Relaxed structures from a DFT study of interstitial H at the coincidence interface of tetragonal MoSi2(110) with N-terminated TiN(111)

They can include metastable forms and reference structures, such as a clean host or a free molecule. Learned potentials proposed many of the starting structures, and made any amorphous part.

A slab (HMo26N36Si52Ti27, net moment 1 μB), relaxed in r2SCAN with the first 30 atoms held:
142
Lattice="9.0347 0 0 4.4959 7.8367 0 0 0 35.65" pbc="T T F"
Ti 1.481 0.875 12.351
Ti 4.508 0.895 12.445
Ti 7.517 0.874 12.396
Ti 2.994 3.488 12.399
Ti 5.972 3.499 12.375
Ti 9.009 3.476 12.351
Ti 4.486 6.066 12.375
Ti 10.533 6.091 12.445
Ti 7.482 6.087 12.453
N 2.892 0.066 13.424
N 4.514 2.606 13.414
N 9.011 5.101 13.424
N 6.029 5.245 13.409
N 12.02 5.245 13.414
N 6.098 0.053 13.511
N 10.524 2.616 13.512
N 0.005 0.003 13.567
N 7.52 2.629 13.567
Mo 9.047 1.76 15.047
Si 2.433 0.372 15.161
Si 6.674 0.386 15.235
Si 2.192 3.023 15.203
Si 6.799 3.035 15.232
Si 9.047 4.551 15.161
Si 4.495 7.013 15.232
Mo 4.515 1.828 15.449
Mo 11.346 5.633 15.449
Mo 6.718 5.645 15.455
Si 4.536 4.381 15.595
Si 8.975 6.952 15.67
H 6.014 0.004 5.428
N 6.011 0.003 6.448
N 4.51 2.61 6.506
N 7.493 2.61 6.504
N 10.518 2.613 6.501
N 5.996 5.226 6.499
N 9.003 5.239 6.503
N 12.022 5.239 6.506
N 7.503 7.828 6.503
N 13.506 7.827 6.504
Ti 9.012 1.741 7.247
Ti 2.99 1.741 7.256
Ti 5.999 1.805 7.312
Ti 4.496 4.358 7.266
Ti 7.496 4.357 7.261
Ti 10.512 4.354 7.256
Ti 8.946 6.935 7.308
Ti 12.064 6.932 7.312
Ti 5.989 6.96 7.261
N 1.497 0.874 8.774
N 4.515 0.862 8.774
N 7.505 0.868 8.777
N 2.989 3.485 8.769
N 6.003 3.483 8.755
N 9.017 3.49 8.774
N 4.487 6.1 8.755
N 7.513 6.105 8.759
N 10.508 6.113 8.774
Ti 3.01 0.013 9.919
Ti 6.017 0.006 9.923
Ti 9.023 0.011 9.915
Ti 4.5 2.617 9.926
Ti 7.517 2.61 9.915
Ti 10.53 2.619 9.884
Ti 6.007 5.232 9.91
Ti 9.023 5.23 9.919
Ti 12.023 5.228 9.926
N 2.994 1.747 11.126
N 6.013 1.745 11.141
N 9.014 1.742 11.13
N 7.51 4.359 11.122
N 10.519 4.354 11.126
N 5.997 6.971 11.122
N 12.02 6.973 11.141
N 4.495 4.357 11.152
N 9.008 6.971 11.155
Si 10.126 2.384 17.498
Si 3.378 1.128 17.615
Si 7.934 1.115 17.558
Si 5.643 2.395 17.616
Mo 7.901 3.698 17.588
Si 10.174 4.994 17.614
Si 12.4 6.328 17.616
Mo 5.619 7.638 17.588
Mo 3.366 3.702 17.667
Si 5.655 5.028 17.669
Si 7.863 6.307 17.71
Mo 10.165 7.641 17.658
Si 2.242 0.444 19.867
Si 6.775 0.444 19.89
Mo 4.518 1.745 19.889
Mo 9.034 1.752 19.866
Si 2.258 3.061 19.883
Si 6.789 3.063 19.857
Si 4.484 4.35 19.889
Si 9.014 4.348 19.867
Mo 6.76 5.669 19.892
Mo 11.276 5.675 19.887
Si 4.517 6.991 19.859
Si 9.036 6.987 19.9
Si 3.398 1.107 22.144
Si 7.917 1.106 22.12
Si 5.632 2.4 22.143
Si 10.152 2.398 22.141
Mo 3.382 3.711 22.144
Mo 7.894 3.712 22.131
Si 10.166 5.022 22.138
Si 12.4 6.314 22.135
Mo 5.63 7.626 22.137
Mo 10.146 7.629 22.148
Si 5.643 5.02 22.17
Si 7.873 6.314 22.164
Si 2.266 0.435 24.423
Si 6.777 0.445 24.413
Mo 4.509 1.767 24.402
Mo 9.027 1.759 24.364
Si 2.273 3.07 24.437
Si 6.765 3.066 24.403
Si 8.997 4.35 24.38
Mo 6.763 5.664 24.432
Mo 11.287 5.657 24.397
Si 4.518 6.981 24.379
Si 9.035 6.99 24.413
Si 4.497 4.361 24.472
Si 10.064 5.105 26.539
Si 10.141 2.289 26.556
Mo 7.922 3.697 26.611
Si 12.47 6.35 26.62
Mo 5.635 7.614 26.567
Mo 10.197 7.623 26.568
Si 3.546 1.062 26.708
Si 7.92 1.096 26.677
Si 5.644 2.409 26.657
Mo 3.339 3.751 26.738
Si 7.896 6.39 26.794
Si 5.643 5.014 26.9
Mo 9.81 3.693 28.552
Si 11.118 5.813 28.617
Mo 2.208 1.604 28.663
Si 7.641 4.934 28.84
Si 6.438 6.863 28.82
Si 3.276 3.784 29.266

A slab (HMo26N36Si52Ti27, net moment 1.7 μB), relaxed in r2SCAN with the first 30 atoms held:
142
Lattice="9.0347 0 0 4.4959 7.8367 0 0 0 35.65" pbc="T T F"
Ti 1.481 0.875 12.351
Ti 4.508 0.895 12.445
Ti 7.517 0.874 12.396
Ti 2.994 3.488 12.399
Ti 5.972 3.499 12.375
Ti 9.009 3.476 12.351
Ti 4.486 6.066 12.375
Ti 10.533 6.091 12.445
Ti 7.482 6.087 12.453
N 2.892 0.066 13.424
N 4.514 2.606 13.414
N 9.011 5.101 13.424
N 6.029 5.245 13.409
N 12.02 5.245 13.414
N 6.098 0.053 13.511
N 10.524 2.616 13.512
N 0.005 0.003 13.567
N 7.52 2.629 13.567
Mo 9.047 1.76 15.047
Si 2.433 0.372 15.161
Si 6.674 0.386 15.235
Si 2.192 3.023 15.203
Si 6.799 3.035 15.232
Si 9.047 4.551 15.161
Si 4.495 7.013 15.232
Mo 4.515 1.828 15.449
Mo 11.346 5.633 15.449
Mo 6.718 5.645 15.455
Si 4.536 4.381 15.595
Si 8.975 6.952 15.67
N 2.998 0.001 6.501
N 6.01 0.002 6.505
N 9.02 0.001 6.502
N 4.497 2.613 6.504
N 7.507 2.613 6.502
N 10.519 2.613 6.5
N 5.995 5.226 6.502
N 9.007 5.226 6.501
N 12.018 5.227 6.504
Ti 2.991 1.741 7.241
Ti 6 1.741 7.247
Ti 9.014 1.741 7.234
Ti 4.49 4.354 7.247
Ti 7.501 4.354 7.242
Ti 10.512 4.355 7.242
Ti 5.989 6.966 7.242
Ti 9 6.966 7.247
Ti 12.01 6.965 7.247
N 1.497 0.873 8.787
N 4.506 0.868 8.789
N 7.514 0.873 8.792
N 2.989 3.485 8.782
N 6.004 3.486 8.78
N 9.016 3.49 8.787
N 4.491 6.099 8.78
N 7.51 6.104 8.783
N 10.509 6.103 8.789
Ti 3.012 0.008 9.9
Ti 6.017 0.006 9.921
Ti 9.022 0 9.893
Ti 4.508 2.617 9.909
Ti 7.507 2.615 9.893
Ti 10.534 2.622 9.878
Ti 6.01 5.234 9.899
Ti 9.019 5.235 9.9
Ti 12.027 5.234 9.91
N 2.994 1.747 11.124
N 6.013 1.745 11.139
N 9.014 1.741 11.129
N 7.512 4.358 11.121
N 10.519 4.354 11.124
N 5.997 6.973 11.121
N 12.019 6.974 11.138
N 4.494 4.357 11.151
N 9.01 6.972 11.154
Si 10.125 2.385 17.501
Si 3.378 1.129 17.614
Si 7.935 1.117 17.558
Si 5.642 2.397 17.616
Mo 7.9 3.699 17.59
Si 10.174 4.995 17.614
Si 12.4 6.328 17.616
Mo 5.618 7.639 17.59
Mo 3.365 3.703 17.667
Si 5.654 5.028 17.668
Si 7.862 6.307 17.709
Mo 10.166 7.642 17.659
Si 2.241 0.446 19.871
Si 6.778 0.447 19.889
Mo 4.518 1.746 19.89
Mo 9.035 1.754 19.867
Si 2.257 3.061 19.884
Si 6.792 3.064 19.858
Si 4.481 4.349 19.89
Si 9.015 4.349 19.871
Mo 6.759 5.669 19.892
Mo 11.276 5.677 19.89
Si 4.516 6.993 19.858
Si 9.038 6.989 19.894
Si 3.397 1.111 22.147
Si 7.927 1.113 22.129
Si 5.631 2.404 22.134
Si 10.153 2.401 22.147
Mo 7.898 3.712 22.14
Si 10.167 5.02 22.148
Si 7.873 6.314 22.145
Si 12.4 6.315 22.134
Mo 5.629 7.63 22.139
Mo 10.149 7.632 22.143
Mo 3.377 3.71 22.15
Si 5.637 5.019 22.161
Si 2.238 0.429 24.414
Si 6.792 0.455 24.369
Mo 4.51 1.768 24.406
Mo 9.045 1.76 24.399
Si 6.77 3.064 24.409
Si 8.999 4.355 24.415
Mo 6.748 5.662 24.401
Mo 11.291 5.659 24.406
Si 4.505 6.974 24.409
Si 9.037 6.988 24.376
Si 2.267 3.068 24.491
Si 4.483 4.351 24.455
Mo 10.182 7.652 26.535
Si 3.466 1.028 26.59
Si 7.897 1.095 26.631
Mo 7.878 3.735 26.616
Si 10.132 5.124 26.592
Mo 5.638 7.603 26.616
Si 5.646 2.417 26.694
Mo 3.354 3.697 26.744
Si 5.618 5.008 26.702
Si 7.879 6.317 26.651
Si 12.419 6.322 26.694
Si 9.983 2.304 26.767
Mo 2.44 1.626 28.665
Mo 10.136 3.936 28.665
Si 4.578 0.534 28.751
H 2.978 3.48 28.759
Si 7.878 5.005 28.795
Si 10.244 6.335 28.755
Si 6.742 6.974 28.795

A slab (HMo26N36Si52Ti27, net moment 0.4 μB), relaxed in r2SCAN with the first 30 atoms held:
142
Lattice="9.0347 0 0 4.4959 7.8367 0 0 0 35.65" pbc="T T F"
Ti 1.481 0.875 12.351
Ti 4.508 0.895 12.445
Ti 7.517 0.874 12.396
Ti 2.994 3.488 12.399
Ti 5.972 3.499 12.375
Ti 9.009 3.476 12.351
Ti 4.486 6.066 12.375
Ti 10.533 6.091 12.445
Ti 7.482 6.087 12.453
N 2.892 0.066 13.424
N 4.514 2.606 13.414
N 9.011 5.101 13.424
N 6.029 5.245 13.409
N 12.02 5.245 13.414
N 6.098 0.053 13.511
N 10.524 2.616 13.512
N 0.005 0.003 13.567
N 7.52 2.629 13.567
Mo 9.047 1.76 15.047
Si 2.433 0.372 15.161
Si 6.674 0.386 15.235
Si 2.192 3.023 15.203
Si 6.799 3.035 15.232
Si 9.047 4.551 15.161
Si 4.495 7.013 15.232
Mo 4.515 1.828 15.449
Mo 11.346 5.633 15.449
Mo 6.718 5.645 15.455
Si 4.536 4.381 15.595
Si 8.975 6.952 15.67
N 2.998 0.001 6.501
N 6.01 0.002 6.505
N 9.02 0.001 6.502
N 4.497 2.613 6.504
N 7.507 2.613 6.502
N 10.519 2.613 6.5
N 5.995 5.226 6.502
N 9.007 5.226 6.501
N 12.018 5.227 6.504
Ti 2.991 1.741 7.242
Ti 6 1.741 7.247
Ti 9.014 1.741 7.234
Ti 4.49 4.354 7.247
Ti 7.501 4.354 7.242
Ti 10.512 4.355 7.242
Ti 5.989 6.966 7.242
Ti 9 6.966 7.247
Ti 12.01 6.965 7.247
N 1.497 0.873 8.787
N 4.506 0.868 8.789
N 7.514 0.873 8.792
N 2.989 3.485 8.782
N 6.004 3.486 8.78
N 9.016 3.49 8.787
N 4.491 6.099 8.78
N 7.51 6.104 8.783
N 10.509 6.103 8.789
Ti 3.012 0.008 9.9
Ti 6.017 0.006 9.921
Ti 9.022 0 9.893
Ti 4.508 2.617 9.909
Ti 7.507 2.615 9.893
Ti 10.533 2.622 9.878
Ti 6.01 5.234 9.899
Ti 9.019 5.235 9.9
Ti 12.027 5.234 9.909
N 2.994 1.748 11.124
N 6.013 1.745 11.138
N 9.014 1.741 11.129
N 7.511 4.358 11.121
N 10.519 4.354 11.124
N 5.997 6.973 11.121
N 12.019 6.974 11.138
N 4.494 4.357 11.151
N 9.01 6.972 11.154
Si 10.126 2.385 17.5
Si 3.378 1.129 17.615
Si 7.934 1.116 17.559
Si 5.642 2.396 17.616
Mo 7.901 3.698 17.588
Si 10.174 4.995 17.614
Si 12.4 6.328 17.616
Mo 5.618 7.639 17.588
Mo 3.365 3.703 17.666
Si 5.654 5.029 17.669
Si 7.862 6.307 17.71
Mo 10.166 7.641 17.658
Si 2.241 0.445 19.868
Si 6.775 0.445 19.891
Mo 4.518 1.746 19.888
Mo 9.034 1.753 19.867
Si 2.257 3.062 19.883
Si 6.79 3.064 19.858
Si 9.014 4.348 19.868
Si 4.483 4.35 19.889
Mo 6.76 5.669 19.892
Mo 11.275 5.676 19.887
Si 4.516 6.992 19.858
Si 9.037 6.989 19.9
Si 3.398 1.11 22.141
Si 7.918 1.106 22.128
Si 5.634 2.403 22.139
Si 10.152 2.399 22.145
Mo 3.381 3.713 22.144
Mo 7.895 3.711 22.133
Si 10.166 5.023 22.14
Si 12.398 6.316 22.135
Mo 5.629 7.626 22.137
Mo 10.146 7.631 22.147
Si 5.642 5.02 22.167
Si 7.874 6.315 22.16
Si 2.264 0.436 24.409
Si 6.781 0.452 24.422
Mo 4.512 1.773 24.397
Mo 9.032 1.763 24.376
Si 2.265 3.07 24.447
Si 6.769 3.069 24.407
Si 8.994 4.347 24.388
Mo 6.764 5.662 24.425
Mo 11.282 5.661 24.399
Si 4.515 6.981 24.382
Si 9.037 6.991 24.407
Si 4.494 4.368 24.462
Si 10.047 5.11 26.538
Si 3.494 1.037 26.631
Si 10.167 2.255 26.617
Mo 7.938 3.695 26.642
Si 12.465 6.361 26.626
Mo 5.654 7.601 26.559
Mo 10.19 7.631 26.573
Si 7.933 1.086 26.688
Si 5.627 2.409 26.652
Mo 3.348 3.767 26.729
Si 7.896 6.388 26.751
Si 5.645 5.021 26.865
Mo 9.853 3.688 28.582
Si 10.98 5.902 28.593
Mo 2.457 1.721 28.758
Si 7.744 5.027 28.849
Si 6.563 7.001 28.812
Si 3.359 3.999 29.241
H 9.847 1.91 29.452
